Relaxed crystal structures

KOCN (P4mm), relaxed in r2SCAN:
{"group": "P4mm", "cell": {"a": 3.522, "c": 5.414}, "sites": [["K", "1a", 0, 0, 0], ["O", "1b", 0.5, 0.5, 0.2914], ["C", "1b", 0.5, 0.5, 0.5165], ["N", "1b", 0.5, 0.5, 0.7355]]}

KC2N3 (C2), relaxed in r2SCAN:
{"group": "C2", "cell": {"a": 7.235, "b": 4.027, "c": 8.123, "beta": 109.59}, "sites": [["K", "2a", 0, 0, 0], ["N", "2b", 0, 0.7254, 0.5], ["C", "4c", 0.4516, 0.0855, 0.3494], ["N", "4c", 0.4049, -0.0069, 0.204]]}

KC2N3 (Amm2), relaxed in r2SCAN:
{"group": "Amm2", "cell": {"a": 3.886, "b": 8.258, "c": 8.084}, "sites": [["K", "2a", 0, 0, 0], ["N", "2b", 0.5, 0, 0.7156], ["C", "4e", 0.5, 0.1385, 0.6388], ["N", "4e", 0.5, 0.2698, 0.5849]]}

RbOCN (R3m), relaxed in r2SCAN:
{"group": "R3m", "cell": {"a": 4.426, "c": 16.27}, "sites": [["Rb", "3a", 0, 0, 0], ["O", "3a", 0, 0, 0.4271], ["C", "3a", 0, 0, 0.502], ["N", "3a", 0, 0, 0.575]]}
